Relaxed surfaces of MgZr2N3 (P-3m1)

Miller indices refer to the conventional cell with roughly a = 3.2 Å, c = 7.9 Å. A slab's termination, or an adsorbate's site, needn't be the most stable one. Unless it was free, the lattice is the bulk crystal's, which may come from another functional.

A (01-12) slab (5 Mg, 15 N and 10 Zr atoms), relaxed in r2SCAN:
30
Lattice="3.2127 0 0 0 9.598 0 0 0 24.127" pbc="T T F"
N 0 0.068 7.528
N 0 3.189 7.514
Zr 1.606 1.492 7.631
Zr 1.606 4.836 7.596
N 0 6.339 7.553
Mg 1.606 8.057 7.638
N 1.606 1.62 9.721
N 1.606 4.803 9.728
Zr 0 3.189 9.842
Zr 0 6.455 9.803
N 1.606 8.007 9.828
Mg 0 9.59 9.838
N 0 0.025 12.077
Mg 1.606 1.613 12.063
N 0 3.201 12.05
Zr 1.606 4.784 12.057
N 0 6.412 12.063
Zr 1.606 8.04 12.07
Zr 0 0.037 14.285
Mg 0 3.234 14.289
N 1.606 4.817 14.299
Zr 0 6.369 14.324
N 1.606 1.606 14.406
N 1.606 8.021 14.399
Zr 1.606 1.734 16.496
Mg 1.606 4.767 16.489
Zr 1.606 7.988 16.531
N 0 0.037 16.613
N 0 3.158 16.599
N 0 6.485 16.574

A (01-13) slab (12 Mg, 36 N and 24 Zr atoms), relaxed in r2SCAN:
72
Lattice="3.2127 0 0 0 22.8758 0 0 0 26.4137" pbc="T T F"
Mg 0 22.648 7.568
N 1.606 21.217 7.842
N 0 9.567 7.917
Zr 1.606 8.308 8.138
Zr 0 19.72 8.249
N 0 6.631 8.468
N 1.606 18.122 8.479
Zr 1.606 5.044 8.886
Zr 0 16.527 8.955
N 0 3.661 9.106
N 1.606 15.123 9.143
Mg 1.606 2.1 9.439
Mg 0 13.611 9.52
N 0 0.473 9.673
Zr 0 10.519 9.782
N 1.606 11.985 9.754
Zr 1.606 21.766 10.035
N 1.606 8.755 10.246
N 0 20.162 10.334
Zr 0 7.168 10.718
Zr 1.606 18.637 10.768
N 1.606 5.656 10.906
N 0 17.062 10.99
Mg 0 4.025 11.344
Mg 1.606 15.495 11.402
N 1.606 2.469 11.647
N 0 13.949 11.714
Zr 0 0.96 11.888
Zr 1.606 12.392 11.94
N 0 10.789 12.152
N 1.606 22.266 12.299
Zr 1.606 9.267 12.539
Zr 0 20.633 12.568
N 0 7.678 12.796
N 1.606 19.087 12.935
Mg 1.606 6.088 13.183
Mg 0 17.531 13.23
N 0 4.533 13.478
N 1.606 15.942 13.618
Zr 1.606 2.987 13.846
Zr 0 14.353 13.874
N 0 1.354 14.114
N 1.606 12.831 14.261
Zr 0 11.228 14.474
Zr 1.606 22.66 14.526
N 1.606 9.671 14.699
N 0 21.151 14.767
Mg 0 8.125 15.011
Mg 1.606 19.595 15.069
N 1.606 6.557 15.424
N 0 17.964 15.507
Zr 0 4.983 15.646
Zr 1.606 16.452 15.696
N 1.606 3.458 16.08
N 0 14.865 16.168
Zr 0 1.854 16.379
Zr 1.606 13.101 16.632
N 1.606 0.271 16.741
N 0 11.635 16.659
Mg 1.606 10.009 16.894
Mg 0 21.519 16.974
N 0 8.496 17.271
N 1.606 19.959 17.308
Zr 1.606 7.093 17.459
Zr 0 18.576 17.528
N 0 5.498 17.934
N 1.606 16.989 17.946
Zr 1.606 3.9 18.165
Zr 0 15.312 18.275
N 1.606 14.053 18.497
N 0 2.403 18.572
Mg 1.606 0.972 18.846
